Relaxed structures from a DFT study of C on Si's site near the interface of SiO2 on 4H-SiC(1-100)

They can include metastable forms and reference structures, such as a clean host or a free molecule. Learned potentials proposed many of the starting structures, and made any amorphous part.

A periodic cell (C161H8O138Si223, charge +2), relaxed in HSE06:
530
Lattice="12.3112 10.0772 0 -12.3112 10.0772 0 -0.1149 0.7693 25.09" pbc="T T T"
Si -4.686 5.167 0.183
Si 4.531 5.282 0.197
C -4.546 7.074 0.197
C 7.764 7.072 0.218
C -7.705 7.196 0.162
C 4.611 7.193 0.169
H -9.276 10.031 0.19
H 3.041 10.027 0.185
Si -4.689 15.246 0.206
Si 4.526 15.36 0.181
Si 1.482 5.294 0.33
C 1.491 7.184 0.25
Si 1.477 15.37 0.327
C 1.488 17.26 0.255
Si -1.564 5.145 0.362
C -1.569 7.038 0.374
Si -1.571 15.223 0.382
C -1.573 17.114 0.397
Si 3.028 2.787 1.143
C -3.162 4.541 1.136
Si -9.254 7.763 1.137
Si -6.146 7.773 1.055
Si 3.059 7.763 1.136
Si 6.166 7.772 1.069
Si 6.096 12.77 1.147
Si 3.026 12.865 1.129
C -6.236 14.658 1.079
C 6.075 14.655 1.055
Si -0.017 2.648 1.171
Si -3.129 2.696 1.239
C -0.011 4.535 1.186
C 3.037 4.68 1.207
Si -3.101 7.759 1.2
Si -0.033 7.761 1.186
Si 9.208 7.756 1.225
C -9.269 9.632 1.213
C -0.081 9.64 1.205
C 3.044 9.631 1.209
C -6.146 9.658 1.175
C -3.125 9.656 1.193
C 6.168 9.655 1.18
C 9.19 9.651 1.206
Si -0.02 12.728 1.17
Si -6.217 12.773 1.159
Si -3.132 12.777 1.248
C -3.168 14.621 1.163
C -0.014 14.614 1.193
C 3.034 14.757 1.195
Si -0.032 17.836 1.2
C -0.077 19.715 1.216
C 1.528 2.087 2.045
Si -7.719 10.282 2.033
Si 1.496 10.274 2.042
Si 4.593 10.282 2.03
C -7.761 12.182 2.027
C 1.527 12.166 2.037
C 4.55 12.18 2.013
C -1.57 2.079 2.083
Si -10.813 10.271 2.053
Si -4.651 10.27 2.1
Si -1.594 10.265 2.1
Si 7.663 10.267 2.106
Si 10.721 10.263 2.11
C -4.683 12.167 2.091
C -1.572 12.159 2.086
C 7.631 12.163 2.081
Si -6.204 5.219 2.873
Si -3.139 5.213 2.914
Si 6.106 5.221 2.895
C -6.167 7.119 2.856
C -0.034 7.101 2.945
C 3.052 7.141 2.931
C 6.144 7.119 2.875
Si -3.143 15.292 2.943
C 3.051 17.218 2.928
Si -0.035 5.201 2.95
Si 3.043 5.255 2.963
C -3.113 7.109 2.95
Si -0.034 15.28 2.96
Si 3.043 15.331 2.953
C -3.118 17.186 2.982
C -0.032 17.179 2.962
Si -1.577 2.703 3.836
Si 1.507 2.705 3.82
C -4.673 4.595 3.805
C -1.593 4.591 3.816
C 1.507 4.595 3.849
C 4.583 4.605 3.832
Si -4.655 7.738 3.809
Si -1.575 7.733 3.829
Si 7.648 7.737 3.841
Si -7.71 7.754 3.783
Si 1.502 7.751 3.813
Si 4.6 7.757 3.791
C -10.815 9.636 3.834
C -7.718 9.644 3.815
C 1.493 9.638 3.821
C 4.591 9.643 3.815
Si -7.744 12.791 3.811
Si -4.666 12.788 3.846
Si -1.576 12.783 3.84
Si 1.509 12.787 3.814
Si 4.568 12.789 3.798
Si 7.646 12.784 3.833
C -4.681 14.677 3.841
C -1.592 14.67 3.833
C 1.508 14.676 3.849
C 4.584 14.68 3.809
Si 1.51 17.825 3.83
C -4.651 9.627 3.857
C -1.585 9.622 3.856
C 7.662 9.623 3.867
C 10.73 9.621 3.869
Si -1.571 17.81 3.85
Si -0.037 0.184 4.724
C -0.037 2.08 4.711
Si -9.267 10.261 4.7
Si -6.192 10.269 4.713
Si -3.115 10.261 4.733
Si -0.041 10.266 4.711
Si 3.039 10.268 4.689
Si 6.118 10.264 4.715
Si 9.197 10.26 4.743
C -9.272 12.158 4.707
C -6.206 12.168 4.715
C -3.118 12.159 4.729
C -0.035 12.162 4.71
C 3.039 12.162 4.698
C 6.107 12.157 4.697
C 9.194 12.156 4.724
Si -4.662 5.228 5.581
Si -1.594 5.225 5.584
Si 1.485 5.231 5.607
Si 4.58 5.235 5.601
C -7.718 7.126 5.575
C -4.656 7.12 5.588
C -1.586 7.115 5.601
C 1.489 7.122 5.594
C 4.585 7.127 5.592
C 7.637 7.121 5.641
Si -4.671 15.31 5.623
Si -1.583 15.305 5.604
Si 1.502 15.307 5.616
Si 4.585 15.307 5.58
C -1.579 17.194 5.627
C 1.506 17.201 5.616
Si -0.052 2.703 6.473
Si 3.025 2.7 6.466
C -3.119 4.594 6.482
C -0.062 4.593 6.485
C 3.042 4.59 6.499
Si -6.186 7.746 6.471
Si -3.121 7.743 6.482
Si -0.057 7.746 6.476
Si 3.031 7.752 6.45
Si 6.096 7.752 6.524
C -9.269 9.634 6.485
C -6.188 9.639 6.488
C -3.111 9.634 6.505
C -0.046 9.633 6.485
C 3.031 9.636 6.468
C 6.118 9.631 6.497
C 9.202 9.632 6.519
Si -6.192 12.791 6.475
Si -3.108 12.783 6.495
Si -0.042 12.788 6.474
Si 3.035 12.789 6.462
Si 6.117 12.784 6.456
Si 9.197 12.781 6.49
C -6.218 14.684 6.54
C -3.12 14.673 6.502
C -0.05 14.677 6.499
C 3.048 14.678 6.495
C 6.115 14.671 6.466
Si -3.116 17.824 6.505
Si -0.038 17.82 6.503
Si 3.056 17.819 6.481
C -0.04 19.706 6.502
C 1.482 2.073 7.347
Si 1.488 10.272 7.348
Si 4.573 10.273 7.335
C -7.733 12.173 7.338
C 1.487 12.164 7.348
C 4.579 12.161 7.319
C -1.571 2.086 7.396
Si -10.814 10.255 7.369
Si -7.729 10.258 7.355
Si -4.648 10.265 7.37
Si -1.572 10.267 7.383
Si 7.66 10.262 7.379
Si 10.744 10.265 7.397
C -4.657 12.164 7.368
C -1.567 12.167 7.394
C 7.653 12.152 7.357
Si 2.972 5.232 8.246
C -6.173 7.116 8.242
C 2.994 7.112 8.222
Si 6.119 15.299 8.23
Si -3.123 5.223 8.257
Si -0.095 5.224 8.251
C -3.123 7.119 8.261
C -0.082 7.115 8.259
Si -6.206 15.33 8.313
Si -3.095 15.312 8.265
Si -0.046 15.308 8.272
Si 3.056 15.3 8.277
C -3.117 17.199 8.287
C -0.042 17.197 8.289
C 3.063 17.197 8.272
C 6.07 7.132 8.369
Si 1.456 2.681 9.1
C -4.666 4.581 9.1
C 1.451 4.573 9.108
Si -7.688 7.728 9.142
Si -4.65 7.747 9.149
Si 1.452 7.752 9.092
C -7.714 9.622 9.124
C -4.64 9.642 9.147
C 1.48 9.636 9.125
C 4.558 9.641 9.097
Si -7.747 12.745 9.085
Si -4.643 12.782 9.127
Si 1.477 12.79 9.109
Si 4.591 12.777 9.07
Si 7.65 12.766 9.124
C -4.655 14.676 9.146
C 1.487 14.675 9.144
Si -1.575 2.708 9.177
C -1.601 4.6 9.209
Si -1.609 7.747 9.166
Si 4.457 7.781 9.186
Si 7.669 7.759 9.181
C -10.816 9.626 9.155
C -1.566 9.636 9.162
C 7.671 9.625 9.16
C 10.754 9.635 9.181
Si -1.556 12.79 9.173
C -1.58 14.684 9.209
C 4.612 14.666 9.165
Si -1.576 17.827 9.185
Si 1.514 17.814 9.151
C 4.542 4.646 9.297
C -9.28 12.108 9.883
C 3.037 12.149 9.889
Si -9.258 10.205 10
Si 6.1 10.204 10.001
Si -6.186 10.271 9.995
Si -3.096 10.268 10.036
Si 3.032 10.279 9.958
Si 9.215 10.269 10.048
C 6.095 12.1 9.962
C 9.189 12.145 10.017
C -6.212 12.189 9.977
C -3.113 12.155 10.014
C -0.024 2.095 10.1
Si -0.036 10.276 10.06
C -0.017 12.178 10.097
Si -0.025 20.344 10.087
C 4.362 5.023 10.7
Si -4.663 5.221 10.844
Si 1.454 5.241 10.83
Si -4.5 15.357 10.839
C -7.636 7.113 10.929
C -4.633 7.128 10.932
C 1.496 7.118 10.871
Si 1.501 15.309 10.913
C 1.538 17.203 10.93
Si -1.599 5.253 11.012
C -1.61 7.145 10.972
C 7.779 7.127 10.964
Si -1.533 15.33 11.005
Si 4.658 15.287 10.974
C -1.556 17.224 10.993
Si 3.154 7.771 11.444
C 3.184 4.654 11.504
C 5.509 5.593 11.535
Si -9.257 12.755 11.552
Si 3.041 12.765 11.598
C 3.061 9.592 11.708
Si 6.06 12.725 11.699
Si -6.237 12.755 11.743
C 3.046 14.653 11.734
C -3.19 4.542 11.79
Si -6.131 7.805 11.831
Si -0.045 7.773 11.774
C 6.083 9.483 11.764
C -9.227 9.579 11.791
C -0.02 9.625 11.849
C -6.169 9.694 11.758
C -3.083 9.692 11.826
C 9.238 9.692 11.841
Si -3.065 12.731 11.779
Si 9.202 12.735 11.788
C -3.113 14.612 11.819
C 6.212 14.599 11.846
Si 0.008 17.842 11.818
Si 3.124 17.769 11.774
Si -0.013 2.762 11.902
C -0.004 4.655 11.9
Si -3.14 7.813 11.863
Si 0.003 12.818 11.916
C -0.019 14.716 11.93
Si -3.049 17.911 11.895
C 0.001 19.716 11.894
Si 6.274 7.537 11.961
C -5.992 14.659 12.04
C 1.637 2.118 12.629
Si 4.566 10.221 12.628
Si -7.713 10.29 12.647
C 1.625 12.11 12.639
C 4.518 12.122 12.57
C 7.586 12.137 12.614
C -7.801 12.199 12.573
C -4.68 12.204 12.628
C -1.565 2.097 12.709
Si 1.568 10.205 12.651
Si -10.719 10.254 12.691
Si -4.647 10.323 12.659
Si 7.633 10.251 12.663
C -1.556 12.147 12.709
O 3.694 6.98 12.818
Si -1.536 10.276 12.785
Si 10.781 10.304 12.805
O -3.615 4.902 13.146
Si 3.21 5.456 13.217
O -3.397 14.975 13.197
O 3.292 16.989 13.219
O -0.101 7.129 13.274
O -0.047 17.171 13.309
Si 3.004 15.397 13.439
O -5.924 7.52 13.457
O -3.34 7.558 13.49
Si 7.15 14.481 13.511
O -3.223 17.64 13.524
Si 0.196 5.557 13.558
O 6.543 7.369 13.571
Si 0.103 15.576 13.625
H -1.634 2.496 13.73
H -1.626 12.537 13.733
Si -4.897 14.509 13.669
O 7.298 12.858 13.847
O 2.129 2.67 13.887
O 1.775 5.5 13.909
O 2.133 12.575 13.92
O -4.903 12.886 13.892
H 4.551 9.766 14.031
H -7.669 9.879 14.063
Si 3.774 12.828 14.109
Si -8.538 12.941 14.088
O 4.117 4.486 14.15
O -4.685 9.732 14.172
O 1.754 9.677 14.164
O 7.632 9.677 14.188
O -10.532 9.788 14.225
O 1.585 15.311 14.188
Si -4.643 8.102 14.33
O 4.016 14.453 14.292
Si 7.794 8.069 14.399
O -1.46 9.817 14.351
O 10.846 9.841 14.372
O -5.693 5.086 14.832
O -0.676 5.075 14.813
O -0.898 15.153 14.812
O -5.439 15.159 14.991
O 4.223 12.157 15.477
O -8.107 12.266 15.451
Si 1.8 8.981 15.62
O 2.854 7.73 15.655
Si -10.482 9.029 15.658
O 2.867 17.855 15.717
O -4.634 7.833 15.917
O 0.276 8.509 15.924
Si -1.088 9.4 15.883
O 0.307 18.615 15.927
Si -1.042 19.521 15.896
O 7.805 7.803 15.98
Si -0.862 4.704 16.382
O 5.113 6.408 16.383
O -1.268 13.145 16.446
Si -0.968 14.733 16.376
Si 6.137 15.229 16.373
O -1.181 3.123 16.46
O -7.188 6.416 16.467
Si -6.133 15.269 16.459
O -2.324 8.669 16.585
O -9.96 10.121 16.741
O 2.326 10.075 16.698
O -2.253 18.814 16.659
Si -8.27 7.544 16.83
Si 4.026 7.527 16.782
O -0.752 10.677 16.788
O 11.653 10.737 16.752
Si -8.06 12.95 16.921
Si 4.215 12.917 16.912
O -2.117 5.458 17.041
O 4.662 9.022 17.042
O -6.752 13.867 16.953
O 5.5 13.868 16.965
O 3.032 3.91 17.119
O -7.625 9.038 17.088
O 2.964 13.924 17.083
O -2.22 15.48 17.053
O 0.535 4.97 17.187
O -4.815 5.239 17.186
Si -3.771 8.35 17.232
O 0.446 14.989 17.156
Si 8.626 8.37 17.305
Si -0.513 2.055 17.475
Si -0.588 12.092 17.472
O -4.929 15.464 17.461
O 1.028 2.461 17.737
Si 3.625 10.139 17.681
Si -8.656 10.16 17.715
O 0.959 12.488 17.711
Si 1.548 13.991 17.841
Si 1.615 3.962 17.881
O 4.2 11.637 17.907
O -8.06 11.659 17.891
Si -3.456 5.517 17.964
O -4.497 9.629 17.964
O 7.828 9.63 17.986
Si -3.465 15.628 18.078
O 3.293 7.105 18.165
O 3.279 17.218 18.203
O -3.599 7.119 18.304
O -3.478 17.241 18.398
O -1.201 2.114 18.921
O -1.254 12.204 18.929
O -3.384 4.356 19.108
O 3.219 9.58 19.144
O -9.066 9.623 19.184
O -3.362 14.439 19.184
O 1.893 4.351 19.414
O 1.836 14.401 19.372
Si 3.359 8.005 19.521
Si -4.273 10.204 19.505
Si 8.032 10.215 19.525
Si -8.955 8.041 19.553
O -2.705 9.787 19.636
O 9.602 9.811 19.665
O -4.401 11.866 19.785
O 7.902 11.875 19.783
O 4.832 7.763 20.127
O -7.485 7.777 20.153
Si -3.729 13.321 20.338
Si 8.585 13.34 20.293
O 2.099 7.611 20.423
O -0.597 8.162 20.352
O 2.091 17.733 20.45
O -0.605 18.257 20.365
Si -0.994 2.166 20.527
O -5.291 9.321 20.465
O 7.014 9.319 20.475
Si -1.01 12.235 20.532
Si -1.617 9.376 20.753
Si -1.623 19.466 20.779
Si 1.243 4.346 20.894
Si 1.223 14.424 20.868
O 0.233 3.092 21.003
O -0.751 10.719 21.047
O 0.209 13.174 21.004
O 0.426 15.832 21.038
O -2.374 2.811 21.061
O 0.427 5.743 21.062
Si 0.639 7.351 21.059
Si -6.196 8.081 21.073
Si 6.109 8.068 21.067
O 11.55 10.735 21.075
O -2.386 12.852 21.11
Si 0.631 17.44 21.067
O -5.372 6.693 21.255
O 6.935 6.679 21.259
O -4.51 14.262 21.447
O 7.814 14.282 21.404
O 2.456 4.141 21.976
O -2.609 8.979 21.957
O 9.696 8.977 21.977
O 2.439 14.23 21.953
Si -4.5 5.656 22.159
Si -4.51 15.726 22.18
O -3.065 6.435 22.359
O -3.076 16.509 22.376
O 5.472 8.349 22.519
O -6.823 8.37 22.529
O 0.657 7.901 22.565
O 0.639 17.971 22.581
Si -2.927 7.897 23.076
O -9.378 8.98 23.14
O 2.938 8.988 23.145
Si -2.936 17.97 23.095
Si 2.754 4.507 23.52
Si 2.738 14.589 23.501
Si -7.838 8.941 23.622
Si 4.477 8.933 23.623
O -4.988 5.465 23.71
Si 1.407 8.798 23.655
O -11.552 10.299 23.709
O 0.754 10.301 23.702
O -4.998 15.546 23.733
Si 1.405 18.87 23.66
O 4.1 5.417 23.785
O -7.351 10.504 23.761
O 4.976 10.491 23.758
O 4.084 15.502 23.767
O 1.467 5.418 23.929
O -4.299 8.245 23.919
O 8.002 8.24 23.938
O 10.49 10.943 23.922
O -4.672 10.987 23.881
O -1.828 10.954 23.913
O 7.649 10.973 23.886
O 1.451 15.494 23.924
H -1.624 5.495 24.043
O -1.654 8.115 24.062
H -1.647 15.573 24.063
O -1.667 18.191 24.084
Si -0.332 1.034 24.586
O 2.864 3.262 24.594
Si -0.338 11.116 24.578
Si -6.145 11.204 24.572
Si 6.175 11.194 24.573
Si -3.25 11.293 24.619
Si 9.068 11.281 24.626
O 2.857 13.344 24.577
O -0.093 2.65 24.788
O -0.101 12.732 24.785
O -6.357 12.81 24.774
O 5.96 12.8 24.764
O -3.242 12.911 24.84
O 9.077 12.901 24.834
